Relaxed structures from a DFT study of Mg on Al's site at the threading screw (c-type) dislocation in AlN (P63mc)

They can include metastable forms and reference structures, such as a clean host or a free molecule. Learned potentials proposed many of the starting structures, and made any amorphous part.

The defect in the dipole's cell (Al335MgN336, charge +1), relaxed in r2SCAN:
672
Lattice="17.0646 -18.8737 2.4891 20.2065 18.8737 -2.4891 0 0 9.9566" pbc="T T T"
N 26.644 11.675 -1.412
N 15.826 14.358 -1.355
N 17.369 11.686 -1.345
N 20.455 11.695 -1.212
N 23.552 11.69 -1.235
N 18.901 14.412 -1.118
N 22.003 14.403 -1.057
Al 14.231 9.891 -1.034
Al 26.672 9.875 -0.864
Al 15.791 12.561 -0.854
Al 15.801 7.225 -0.829
Al 17.349 9.892 -0.776
N 20.445 17.111 -0.81
Al 25.118 7.184 -0.73
Al 20.452 9.89 -0.657
Al 23.561 9.885 -0.687
Al 25.119 12.576 -0.675
Al 17.347 4.505 -0.555
Al 18.899 7.194 -0.647
Al 22.007 7.19 -0.613
Al 18.896 12.589 -0.638
Al 22.007 12.584 -0.58
Al 20.453 4.498 -0.457
Al 23.571 4.491 -0.498
Al 17.333 15.28 -0.545
Al 20.451 15.279 -0.404
Al 18.904 1.809 -0.224
Al 22.017 1.807 -0.205
N 4.912 4.51 -0.113
Al 23.539 -0.882 0.131
Al 1.799 0.885 0.081
Al 4.896 0.885 0.084
Al 35.956 0.881 0.127
N 31.152 1.801 0.056
N 7.979 4.619 0.091
Al 14.12 -0.925 0.201
Al 7.939 0.93 0.245
N 9.334 2.077 0.169
N 32.806 4.484 0.227
Al 26.599 -0.905 0.342
Al 32.779 0.933 0.278
N 9.598 7.214 0.395
Al 15.768 -3.582 0.497
Al 25.084 -3.592 0.537
Al 6.453 3.599 0.475
N 11.156 9.901 0.535
N 11.067 -4.507 0.603
N 11.159 4.508 0.583
N 29.786 -4.512 0.655
Al 29.704 -1.288 0.748
Al 11.063 1.499 0.67
N 29.711 4.48 0.731
Al 12.666 -3.532 0.826
Al 7.979 6.353 0.802
N 12.709 7.209 0.753
Al 26.616 -6.319 0.883
Al 31.304 3.496 0.944
Al 9.448 3.775 0.876
N 28.19 7.179 0.901
N 14.259 9.903 0.868
Al 28.122 -3.72 0.955
N 31.429 -1.902 0.974
N 12.873 1.963 1.037
N 26.635 9.87 1.036
N 15.81 12.602 1.045
N 7.977 -4.491 1.057
N 14.282 4.556 1.094
N 15.817 7.213 1.072
N 17.362 9.902 1.124
Al 11.131 -6.29 1.184
N 9.561 -1.739 1.221
N 26.625 4.478 1.166
Al 11.118 6.307 1.161
N 25.086 7.18 1.167
N 20.451 9.895 1.244
N 23.543 9.891 1.214
N 25.092 12.592 1.228
Al 9.573 -8.998 1.33
Al 29.741 -6.301 1.26
N 4.9 -4.479 1.344
N 28.188 1.733 1.341
N 17.347 4.474 1.345
Al 29.78 6.273 1.308
N 18.902 7.184 1.253
N 21.996 7.182 1.288
Al 12.673 9.001 1.309
N 18.906 12.608 1.263
N 21.999 12.601 1.321
N 20.445 4.472 1.445
N 23.545 4.472 1.404
N 17.359 15.316 1.353
Al 9.565 -3.621 1.512
Al 31.309 -3.63 1.543
N 6.427 -1.776 1.525
Al 28.223 8.976 1.48
Al 14.226 11.689 1.455
N 20.454 15.305 1.495
Al 8.017 -6.304 1.556
N 34.384 -1.736 1.594
N 15.771 1.748 1.581
N 25.077 1.768 1.616
Al 28.206 3.616 1.63
Al 12.704 3.682 1.555
Al 14.236 6.346 1.57
Al 15.787 9.007 1.613
N 3.347 -1.77 1.662
N 18.883 1.768 1.677
N 21.99 1.769 1.697
Al 26.662 6.297 1.663
Al 25.105 8.981 1.728
Al 26.653 11.648 1.67
Al 17.342 11.688 1.734
Al 15.788 14.371 1.711
Al 17.334 6.297 1.812
Al 18.893 8.99 1.796
Al 22 8.989 1.837
Al 23.555 11.682 1.842
Al 6.468 -3.611 1.914
Al 15.772 3.607 1.915
Al 20.443 6.293 1.918
Al 23.552 6.294 1.876
Al 20.447 11.686 1.864
N 17.306 -0.931 1.995
N 20.43 -0.924 1.991
N 23.54 -0.929 2.034
N 1.793 0.927 1.983
N 4.898 0.931 1.99
N 35.942 0.936 2.023
Al 25.104 3.61 1.996
Al 18.893 14.382 1.959
Al 22.004 14.378 2.019
Al 3.357 -3.601 2.069
N 14.097 -0.978 2.121
N 7.944 0.942 2.11
Al 18.882 3.601 2.081
Al 21.993 3.602 2.106
Al 7.881 -0.886 2.22
N 26.602 -0.941 2.202
Al 32.792 -0.912 2.208
Al 10.67 -0.717 2.202
Al 14.136 0.946 2.188
N 32.744 1 2.19
N 18.862 -14.376 2.329
N 18.873 -3.611 2.265
N 21.99 -3.61 2.285
Al 4.893 -0.91 2.331
Al 29.314 0.763 2.337
Al 17.315 0.91 2.34
Al 26.538 0.902 2.329
Al 20.453 17.07 2.265
N 15.735 -14.379 2.427
N 20.43 -6.294 2.442
N 15.753 -3.62 2.393
N 25.103 -3.617 2.439
Al 1.798 -0.908 2.366
Al 35.956 -0.905 2.354
Al 20.428 0.91 2.38
Al 23.524 0.912 2.383
N 10.973 1 2.432
N 6.472 3.624 2.381
N 17.309 -11.691 2.516
N 20.423 -11.678 2.483
N 18.871 -8.99 2.521
N 17.317 -6.302 2.495
N 23.547 -6.297 2.538
N 29.607 -0.95 2.519
N 23.523 -11.64 2.6
N 15.76 -9.009 2.636
N 21.981 -8.974 2.552
N 14.188 -11.691 2.7
N 25.102 -8.984 2.73
N 14.206 -6.344 2.695
N 12.637 -3.685 2.732
Al 15.741 -1.769 2.731
Al 18.869 -1.782 2.671
Al 21.976 -1.782 2.693
Al 3.352 1.783 2.669
N 9.553 3.701 2.736
N 8.025 6.332 2.702
N 26.654 -6.308 2.783
N 28.193 -3.661 2.82
Al 25.059 -1.788 2.822
Al 6.434 1.788 2.769
Al 34.4 1.776 2.787
Al 17.314 -15.295 2.873
Al 20.42 -15.293 2.85
N 12.638 -9 2.894
Al 20.427 -4.478 2.918
N 31.28 3.652 2.851
Al 18.874 -12.597 3.032
N 11.071 -11.691 3.014
Al 17.326 -4.481 2.97
Al 23.528 -4.483 3.007
Al 9.491 1.854 3.041
Al 4.907 4.488 2.963
Al 14.208 -15.295 3.05
Al 15.771 -12.599 3.139
Al 21.97 -12.584 3.076
Al 17.331 -9.901 3.146
Al 20.426 -9.886 3.107
Al 18.879 -7.186 3.073
Al 21.975 -7.176 3.099
N 11.083 -6.308 3.085
Al 28.152 -1.827 3.135
N 11.159 6.284 3.062
Al 23.515 -9.865 3.219
N 9.533 -8.998 3.229
Al 15.788 -7.21 3.197
N 29.782 -6.27 3.159
Al 14.241 -4.542 3.179
Al 7.976 4.527 3.221
N 29.736 6.289 3.208
N 12.709 8.981 3.209
Al 14.226 -9.9 3.331
Al 25.073 -7.19 3.274
Al 26.607 -4.51 3.282
Al 12.725 -1.961 3.317
Al 32.891 4.526 3.274
Al 12.663 -12.6 3.391
N 9.424 -3.727 3.382
Al 31.388 1.938 3.434
N 28.192 8.981 3.381
N 14.262 11.683 3.354
Al 26.633 -9.872 3.468
Al 12.678 -7.207 3.482
N 7.957 -6.335 3.456
N 31.336 -3.525 3.458
N 12.671 3.527 3.453
N 28.084 3.696 3.509
N 14.25 6.278 3.465
Al 9.565 7.198 3.466
N 15.807 8.983 3.512
Al 11.121 -9.903 3.635
Al 28.187 -7.181 3.576
N 26.613 6.32 3.565
N 25.082 8.988 3.629
Al 11.123 9.893 3.614
N 17.364 11.684 3.633
N 26.634 11.665 3.572
N 15.829 14.375 3.604
Al 11.1 -4.517 3.668
Al 29.728 -4.485 3.732
Al 11.074 4.501 3.681
N 17.349 6.272 3.711
N 18.904 8.979 3.696
N 21.996 8.984 3.739
N 23.547 11.696 3.743
Al 9.567 -7.213 3.843
N 6.428 -3.578 3.824
N 10.963 -1.374 3.799
N 15.788 3.565 3.806
Al 29.755 4.509 3.79
N 20.446 6.274 3.818
N 23.537 6.277 3.778
Al 12.663 7.195 3.842
N 20.454 11.693 3.766
N 25.076 3.578 3.904
Al 14.225 9.889 3.946
N 18.908 14.402 3.86
N 22.007 14.405 3.922
N 3.34 -3.573 3.97
N 29.624 1.339 3.956
N 18.889 3.574 3.979
N 21.986 3.573 4.006
Al 28.219 7.199 3.973
N 7.904 -0.868 4.068
N 32.861 -0.836 4.116
N 14.128 0.867 4.102
Al 14.198 4.49 4.148
Al 15.776 7.194 4.149
Al 26.662 9.874 4.119
Al 15.789 12.57 4.118
Al 7.967 -4.597 4.173
Al 9.287 -2.056 4.204
N 4.881 -0.876 4.23
N 35.971 -0.868 4.248
N 17.313 0.877 4.233
N 26.573 0.889 4.196
Al 17.339 9.885 4.201
N 20.463 17.109 4.166
Al 31.352 -1.853 4.328
N 1.797 -0.876 4.266
N 20.431 0.882 4.279
N 23.526 0.88 4.284
Al 12.461 1.767 4.258
Al 26.617 4.585 4.268
Al 18.885 7.19 4.329
Al 25.093 7.214 4.251
Al 20.445 9.889 4.322
Al 23.552 9.895 4.293
Al 18.896 12.583 4.342
Al 25.117 12.581 4.305
Al 4.901 -4.504 4.422
Al 27.973 2.051 4.374
Al 17.314 4.495 4.421
Al 21.993 7.195 4.366
Al 22.005 12.586 4.4
Al 17.346 15.271 4.434
Al 20.432 4.499 4.521
Al 23.538 4.506 4.482
N 15.808 -1.825 4.627
N 18.897 -1.81 4.57
N 22.008 -1.807 4.595
Al 34.403 -1.803 4.639
N 3.38 1.812 4.569
Al 15.709 1.803 4.6
Al 20.457 15.278 4.574
Al 3.349 -1.807 4.746
Al 6.432 -1.809 4.661
N 25.13 -1.806 4.721
N 6.517 1.812 4.671
Al 18.863 1.808 4.747
Al 25.061 1.823 4.735
N 34.454 1.835 4.68
N 17.308 -15.26 4.773
N 20.424 -15.26 4.751
N 20.445 -4.496 4.819
Al 21.976 1.812 4.779
N 14.19 -15.253 4.944
N 18.876 -12.577 4.932
N 17.334 -4.508 4.87
N 23.565 -4.495 4.91
N 9.698 1.861 4.898
N 4.938 4.503 4.866
N 15.758 -12.577 5.038
N 21.987 -12.566 4.977
N 17.328 -9.898 5.046
N 20.437 -9.881 5.008
N 18.886 -7.194 4.974
N 21.998 -7.182 5.001
N 28.272 -1.839 5.007
N 23.545 -9.868 5.119
N 15.787 -7.232 5.096
N 14.267 -4.618 5.075
Al 17.348 -0.882 5.068
Al 20.442 -0.882 5.069
Al 23.545 -0.875 5.119
Al 1.824 0.886 5.061
Al 4.936 0.882 5.074
Al 36.007 0.886 5.098
N 8.058 4.521 5.112
Al 17.312 -17.09 5.173
N 14.207 -9.887 5.23
N 25.111 -7.194 5.174
N 26.669 -4.515 5.175
N 12.913 -2.077 5.15
Al 14.306 -0.928 5.227
Al 26.685 -0.887 5.23
Al 8.129 0.925 5.175
N 32.896 4.594 5.172
N 12.645 -12.554 5.284
Al 18.888 -3.579 5.344
Al 32.992 0.927 5.307
N 31.56 2.043 5.283
Al 18.874 -14.394 5.406
N 26.669 -9.881 5.367
N 12.648 -7.212 5.385
Al 21.989 -3.577 5.364
N 9.611 7.203 5.364
Al 15.772 -14.394 5.506
N 11.09 -9.897 5.535
N 28.23 -7.192 5.474
Al 20.434 -6.276 5.521
Al 15.792 -3.597 5.459
Al 25.088 -3.576 5.525
Al 6.479 3.583 5.47
N 11.157 9.897 5.514
Al 17.332 -11.698 5.594
Al 20.426 -11.686 5.56
Al 18.883 -8.986 5.598
Al 21.977 -8.974 5.633
Al 17.339 -6.289 5.569
Al 23.536 -6.277 5.619
N 11.088 -4.507 5.568
N 29.795 -4.492 5.628
N 11.18 4.506 5.574
Al 23.514 -11.666 5.688
Al 15.794 -9.008 5.716
N 9.537 -7.207 5.745
Al 11.184 -1.5 5.65
N 29.745 4.502 5.687
N 12.706 7.198 5.739
Al 14.232 -11.682 5.773
Al 25.081 -8.982 5.809
Al 14.267 -6.352 5.788
Al 28.17 -3.574 5.849
Al 29.897 1.4 5.796
Al 9.581 3.531 5.799
Al 8.02 6.299 5.773
N 14.258 9.897 5.845
Al 26.634 -6.294 5.86
Al 12.799 -3.774 5.861
N 28.192 7.196 5.875
Al 12.678 -9 5.971
N 9.374 -1.962 6.017
Al 31.44 3.746 5.976
N 14.27 4.489 6.03
N 15.81 7.195 6.045
N 26.645 9.893 6.019
N 15.82 12.589 6.019
Al 11.125 -11.684 6.098
Al 11.129 -6.305 6.149
N 7.965 -4.554 6.078
N 17.361 9.893 6.1
Al 29.735 -6.283 6.234
N 31.39 -1.802 6.187
N 12.685 1.738 6.197
N 28.157 1.91 6.211
N 26.638 4.518 6.174
Al 11.115 6.288 6.151
N 18.903 7.183 6.231
N 25.089 7.196 6.152
N 20.453 9.894 6.223
N 23.546 9.899 6.194
N 18.909 12.604 6.243
N 25.103 12.604 6.204
Al 9.574 -8.996 6.306
N 4.899 -4.472 6.323
N 17.348 4.478 6.324
Al 29.784 6.3 6.275
N 21.999 7.182 6.268
Al 12.674 8.993 6.287
N 22.004 12.603 6.3
N 17.364 15.311 6.338
Mg 29.565 -1.116 6.436
N 20.451 4.473 6.423
N 23.554 4.469 6.383
Al 14.23 11.684 6.427
Al 9.543 -3.681 6.538
Al 31.311 -3.63 6.534
N 34.445 -1.765 6.535
N 15.82 1.776 6.505
Al 12.682 3.62 6.486
Al 14.23 6.303 6.524
Al 28.229 8.991 6.46
N 20.462 15.305 6.473
Al 8.01 -6.343 6.558
N 3.364 -1.765 6.648
N 6.477 -1.747 6.558
N 18.903 1.771 6.649
N 25.143 1.753 6.632
Al 15.785 8.995 6.586
Al 26.676 11.683 6.648
N 22.015 1.769 6.68
Al 28.228 3.68 6.662
Al 26.666 6.325 6.661
Al 25.111 8.997 6.71
Al 17.346 11.678 6.711
Al 15.802 14.347 6.703
Al 17.335 6.298 6.79
Al 18.895 8.988 6.774
Al 22.004 8.99 6.816
Al 20.452 11.686 6.843
Al 23.564 11.689 6.82
Al 6.474 -3.604 6.894
Al 15.779 3.611 6.892
Al 20.447 6.294 6.897
Al 23.557 6.295 6.856
Al 18.899 14.381 6.937
N 17.35 -0.929 6.974
N 20.457 -0.922 6.971
N 23.58 -0.922 7.016
N 1.817 0.927 6.962
N 4.942 0.933 6.969
N 35.978 0.933 7.001
Al 25.122 3.609 6.979
Al 22.014 14.381 6.998
N 17.332 -17.058 7.072
Al 3.362 -3.597 7.053
N 14.304 -0.941 7.092
N 26.772 -0.937 7.148
N 8.152 0.979 7.096
Al 18.89 3.603 7.056
Al 22.003 3.602 7.087
N 18.889 -3.611 7.245
Al 8.11 -0.944 7.165
Al 32.923 -0.914 7.186
Al 11.578 0.717 7.18
Al 14.366 0.886 7.2
N 32.919 0.925 7.158
Al 20.467 17.069 7.245
N 18.88 -14.374 7.308
N 22.005 -3.607 7.263
Al 1.815 -0.907 7.347
Al 4.93 -0.907 7.314
Al 35.981 -0.909 7.337
Al 17.355 0.912 7.314
Al 26.754 0.957 7.283
N 15.765 -14.366 7.406
N 20.439 -6.295 7.421
N 15.776 -3.623 7.365
N 25.125 -3.598 7.421
N 11.274 -0.999 7.412
Al 20.452 0.912 7.358
Al 23.572 0.917 7.368
N 6.493 3.621 7.366
N 17.323 -11.685 7.494
N 20.437 -11.681 7.462
N 18.88 -8.991 7.499
N 21.992 -8.981 7.532
N 17.327 -6.304 7.471
N 23.557 -6.29 7.518
N 23.549 -11.668 7.585
N 15.771 -8.997 7.616
Al 3.376 1.784 7.644
N 14.216 -11.656 7.674
N 25.11 -8.985 7.708
N 14.223 -6.33 7.688
N 12.694 -3.7 7.72
Al 18.897 -1.781 7.653
Al 22.003 -1.779 7.671
Al 6.505 1.771 7.705
N 9.61 3.684 7.704
N 8.038 6.342 7.665
Al 20.438 -15.293 7.829
N 26.67 -6.297 7.754
N 28.245 -3.572 7.765
Al 15.814 -1.786 7.752
Al 25.126 -1.756 7.766
N 29.785 0.595 7.819
Al 34.441 1.768 7.803
N 31.294 3.577 7.833
Al 17.335 -15.292 7.853
N 12.645 -8.988 7.872
Al 17.341 -4.486 7.946
Al 20.44 -4.478 7.897
Al 4.918 4.481 7.944
Al 14.239 -15.276 8.019
Al 18.885 -12.595 8.011
N 11.089 -11.671 8.001
Al 23.544 -4.473 7.987
Al 12.755 -1.853 8.024
Al 15.784 -12.588 8.115
Al 21.984 -12.591 8.058
Al 17.338 -9.897 8.127
Al 20.434 -9.888 8.086
Al 18.887 -7.186 8.051
Al 21.985 -7.178 8.077
N 11.088 -6.282 8.051
N 29.774 -6.274 8.136
N 11.163 6.306 8.053
Al 23.53 -9.88 8.196
N 9.538 -8.978 8.208
Al 15.799 -7.203 8.184
Al 25.084 -7.186 8.248
Al 14.27 -4.525 8.206
Al 26.64 -4.493 8.225
Al 31.362 1.714 8.163
Al 8.004 4.54 8.151
N 29.74 6.247 8.178
N 12.713 8.992 8.187
Al 14.237 -9.879 8.313
Al 28.09 -1.827 8.343
Al 9.521 1.961 8.292
Al 32.889 4.467 8.294
N 14.267 11.68 8.327
Al 12.706 -12.542 8.38
Al 26.636 -9.883 8.444
N 31.361 -3.616 8.416
N 9.575 -3.526 8.437
N 12.825 3.726 8.356
N 14.291 6.333 8.425
Al 9.567 7.202 8.449
N 28.197 8.964 8.36
Al 12.682 -7.194 8.456
N 7.996 -6.276 8.453
N 15.82 9 8.487
Al 11.126 -9.884 8.616
Al 28.188 -7.186 8.556
N 29.811 -0.825 8.558
N 28.221 3.494 8.557
Al 11.146 4.515 8.64
N 26.652 6.256 8.556
N 25.097 8.972 8.608
Al 11.122 9.89 8.592
Al 11.172 -4.499 8.666
Al 29.745 -4.497 8.715
N 17.363 6.281 8.692
N 18.911 8.981 8.675
N 22.003 8.98 8.717
Al 9.584 -7.192 8.835
N 6.458 -3.563 8.785
N 11.285 1.375 8.775
N 15.821 3.578 8.802
Al 29.812 4.468 8.798
N 20.457 6.273 8.797
N 23.551 6.265 8.754
Al 12.68 7.209 8.809
N 25.11 3.554 8.871
N 3.357 -3.571 8.951
N 14.346 0.869 9.047
N 18.912 3.574 8.956
N 22.009 3.571 8.985
Al 28.234 7.177 8.961
Al 8.046 -4.489 9.131
Al 31.476 -1.879 9.093
N 8.117 -0.865 9.08
N 32.957 -0.843 9.057
Al 14.281 4.596 9.146
Al 9.779 -1.768 9.24
N 1.814 -0.878 9.245
N 4.933 -0.875 9.207
N 35.985 -0.874 9.236
N 26.754 0.843 9.192
N 17.372 0.878 9.214
Al 12.961 2.056 9.181
Al 26.693 4.476 9.239
N 20.464 0.88 9.257
N 23.583 0.876 9.262
Al 4.929 -4.492 9.398
Al 28.422 1.727 9.355
N 3.348 1.812 9.543
Al 6.535 -1.801 9.578
N 18.876 -1.808 9.554
N 21.999 -1.808 9.57
Al 34.419 -1.798 9.646
N 6.438 1.827 9.601
Al 15.817 1.809 9.642
N 20.436 -15.259 9.728
Al 3.38 -1.805 9.717
N 15.734 -1.81 9.654
N 25.116 -1.814 9.668
Al 25.169 1.798 9.669
N 34.362 1.81 9.706
N 17.318 -15.261 9.754
N 17.31 -4.501 9.849
N 20.435 -4.494 9.798
N 14.199 -15.268 9.92
N 18.876 -12.576 9.911
N 23.555 -4.498 9.887
N 12.552 -1.861 9.881
N 15.758 -12.578 10.015
N 21.991 -12.571 9.958
N 17.32 -9.89 10.026
N 20.433 -9.881 9.987
N 18.875 -7.19 9.953
N 21.991 -7.183 9.977
Al 20.433 -0.883 10.047
N 23.542 -9.871 10.094
N 15.762 -7.206 10.082
N 25.101 -7.206 10.147
N 26.648 -4.562 10.123
N 14.19 -4.521 10.097
Al 17.315 -0.881 10.057
Al 17.33 -17.091 10.155
N 14.2 -9.893 10.213
N 28.096 -2.002 10.155
N 12.645 -12.595 10.281
N 26.667 -9.88 10.346
Al 18.875 -3.578 10.321
Al 21.982 -3.578 10.342
Al 18.88 -14.394 10.385
N 12.634 -7.206 10.355
Al 15.773 -14.396 10.481
Al 20.427 -11.687 10.538
N 11.088 -9.905 10.515
N 28.226 -7.197 10.457
Al 20.428 -6.276 10.498
Al 17.328 -11.695 10.572
Al 18.878 -8.984 10.577
Al 21.974 -8.975 10.608
Al 17.327 -6.282 10.552
Al 23.53 -6.281 10.594
Al 23.519 -11.668 10.657
Al 15.78 -8.996 10.696
N 9.54 -7.203 10.732
Al 14.228 -11.694 10.759
Al 25.076 -8.989 10.785
Al 14.226 -6.3 10.76
Al 12.673 -8.995 10.95
Al 11.123 -11.699 11.074
N 17.295 -17.064 12.055
